Relaxed structures: Im-3m Li(100) on Pm-3m TaIr3(100)

5 cells of Li(100) on 4 of TaIr3(100), with [012] along [010]; the film is strained by +0.1% and +0.1% in the plane and +0.0% along its normal. The learned potential PET-MAD placed the film on the substrate, for up to three pairs of terminations. DFT then relaxed up to 6 Å on each side of the interface, with the rest of the substrate held and the rest of the film rigid, and the same atoms of each slab alone.

The interface (Ir36Li35Ta12), relaxed in r2SCAN+rVV10:
83
Lattice="7.772 0 0 0 7.772 0 0 0 34.56" pbc="T T F"
Ir 1.945 1.939 6.833
Ir 5.831 1.939 6.833
Ta 0.005 3.884 6.838
Ta 3.891 3.884 6.838
Ir 1.945 5.825 6.833
Ir 5.831 5.825 6.833
Ta 0.005 7.77 6.838
Ta 3.891 7.77 6.838
Ir 1.945 -0.001 8.716
Ir 5.831 -0.001 8.716
Ir 0.002 1.939 8.716
Ir 3.888 1.939 8.716
Ir 1.945 3.885 8.716
Ir 5.831 3.885 8.716
Ir 0.002 5.825 8.716
Ir 3.888 5.825 8.716
Ir 1.942 1.942 10.677
Ir 5.828 1.942 10.677
Ta 0.001 3.885 10.724
Ta 3.886 3.885 10.724
Ir 1.942 5.828 10.677
Ir 5.828 5.828 10.677
Ta 0.001 7.771 10.724
Ta 3.886 7.771 10.724
Ir 3.887 1.942 12.601
Ir 7.77 1.942 12.597
Ir 1.943 3.886 12.6
Ir 5.829 3.886 12.599
Ir 3.887 5.827 12.6
Ir 7.769 5.827 12.602
Ir 1.943 7.771 12.597
Ir 5.829 7.77 12.603
Ta 7.771 0.003 14.632
Ir 1.94 1.939 14.559
Ir 5.834 1.95 14.566
Ta 7.762 3.888 14.64
Ir 1.947 5.828 14.562
Ir 5.823 5.817 14.575
Ta 3.88 7.764 14.645
Ta 3.891 3.898 14.65
Ir 1.924 0.003 16.427
Ir 5.83 0.004 16.412
Ir 0.011 1.946 16.431
Ir 3.879 1.947 16.408
Ir 1.929 3.879 16.417
Ir 0.013 5.84 16.423
Ir 3.872 5.84 16.449
Ir 5.833 3.873 16.455
Li 3.857 0.07 18.086
Li 3.834 3.865 18.057
Li 5.872 5.86 18.096
Li 7.753 0.026 18.199
Li 5.844 1.852 18.193
Li 0.043 3.901 18.178
Li 1.972 1.922 18.319
Li 1.889 5.815 18.267
Li 5.603 3.736 20.021
Li 4.119 6.079 20.019
Li 7.081 6.053 20.701
Li 2.648 3.814 20.773
Li 1.816 7.558 20.816
Li 4.76 1.023 20.931
Li 0.069 2.258 20.857
Li 7.098 0.235 22.803
Li 2.435 1.789 22.803
Li 5.544 3.344 22.803
Li 0.88 4.898 22.803
Li 3.989 6.452 22.803
Li 4.764 1.015 24.488
Li 0.101 2.57 24.488
Li 3.21 4.124 24.488
Li 6.319 5.678 24.488
Li 1.656 7.233 24.488
Li 7.095 0.244 26.163
Li 2.432 1.798 26.163
Li 5.541 3.353 26.163
Li 0.878 4.907 26.163
Li 3.987 6.462 26.163
Li 4.76 1.023 28.01
Li 0.097 2.577 28.01
Li 3.206 4.132 28.01
Li 6.315 5.686 28.01
Li 1.652 7.24 28.01

The strained slab of Im-3m Li(100) alone (Li35), relaxed in r2SCAN+rVV10:
35
Lattice="7.772 0 0 0 7.772 0 0 0 24" pbc="T T F"
Li 4.715 1.04 6.477
Li 0.051 2.595 6.476
Li 3.16 4.149 6.476
Li 6.269 5.703 6.476
Li 1.606 7.257 6.476
Li 7.047 0.262 8.467
Li 2.383 1.816 8.467
Li 5.492 3.37 8.467
Li 0.829 4.924 8.467
Li 3.938 6.478 8.467
Li 4.715 1.037 10.316
Li 0.052 2.591 10.317
Li 3.161 4.145 10.317
Li 6.27 5.7 10.317
Li 1.607 7.254 10.317
Li 7.048 0.258 11.999
Li 2.385 1.813 11.999
Li 5.493 3.367 11.999
Li 0.83 4.921 11.999
Li 3.939 6.476 11.999
Li 4.714 1.039 13.683
Li 0.051 2.593 13.683
Li 3.16 4.147 13.683
Li 6.269 5.702 13.683
Li 1.605 7.256 13.683
Li 7.045 0.267 15.358
Li 2.382 1.822 15.358
Li 5.491 3.376 15.358
Li 0.828 4.931 15.358
Li 3.936 6.485 15.358
Li 4.71 1.046 17.206
Li 0.047 2.601 17.206
Li 3.156 4.155 17.206
Li 6.264 5.71 17.206
Li 1.601 7.264 17.206

The interface (Ir36Li35Ta12), relaxed in r2SCAN+rVV10:
83
Lattice="7.772 0 0 0 7.772 0 0 0 34.56" pbc="T T F"
Ir 0.003 1.944 6.543
Ir 3.889 1.944 6.543
Ir 1.947 3.883 6.543
Ir 5.833 3.883 6.543
Ir 0.003 5.83 6.543
Ir 3.889 5.83 6.543
Ir 1.947 7.769 6.543
Ir 5.833 7.769 6.543
Ta 0.002 0.001 8.33
Ta 3.888 0.001 8.33
Ta 0.002 3.886 8.33
Ta 3.888 3.886 8.33
Ir 1.942 1.941 8.372
Ir 5.828 1.941 8.372
Ir 1.942 5.827 8.372
Ir 5.828 5.827 8.372
Ir 1.943 0 10.344
Ir 5.829 0 10.344
Ir 0 1.941 10.344
Ir 3.886 1.941 10.344
Ir 1.943 3.886 10.344
Ir 5.829 3.886 10.344
Ir 0 5.827 10.344
Ir 3.886 5.827 10.344
Ta 3.887 3.884 12.243
Ta 7.771 3.884 12.246
Ta 0 7.77 12.241
Ta 3.886 7.771 12.245
Ir 1.944 1.942 12.271
Ir 5.829 1.942 12.27
Ir 1.943 5.827 12.269
Ir 5.828 5.827 12.271
Ir 5.831 0.001 14.23
Ir 3.889 1.944 14.237
Ir 7.77 1.94 14.231
Ir 1.944 3.884 14.234
Ir 5.828 3.879 14.236
Ir 0 5.827 14.23
Ir 3.883 5.824 14.233
Ir 1.94 7.77 14.231
Ta 3.883 7.768 16.041
Ta 0.008 3.888 16.052
Ta 3.878 3.89 16.063
Ta 0.006 7.77 16.061
Ir 1.939 1.937 16.192
Ir 5.835 1.933 16.217
Ir 1.937 5.833 16.207
Ir 5.831 5.829 16.179
Li 5.836 3.923 18.142
Li 3.815 1.947 18.15
Li 3.858 5.841 18.211
Li 5.834 7.651 18.192
Li 0.081 1.958 18.266
Li 1.939 3.893 18.292
Li 7.739 5.827 18.301
Li 1.961 7.723 18.313
Li 5.646 1.783 20.081
Li 4.23 4.139 20.419
Li 2.591 1.879 20.856
Li 7.106 4.094 20.906
Li 1.826 5.614 20.942
Li 0.053 0.296 21.063
Li 4.729 6.949 21.099
Li 5.522 1.426 23.033
Li 0.859 2.98 23.033
Li 3.967 4.535 23.033
Li 7.076 6.089 23.033
Li 2.413 7.644 23.033
Li 0.079 0.652 24.717
Li 3.188 2.206 24.717
Li 6.297 3.761 24.717
Li 1.634 5.315 24.717
Li 4.743 6.87 24.717
Li 5.519 1.435 26.392
Li 0.856 2.99 26.392
Li 3.965 4.544 26.392
Li 7.074 6.098 26.392
Li 2.411 7.653 26.392
Li 0.075 0.66 28.24
Li 3.184 2.214 28.24
Li 6.293 3.769 28.24
Li 1.63 5.323 28.24
Li 4.739 6.877 28.24
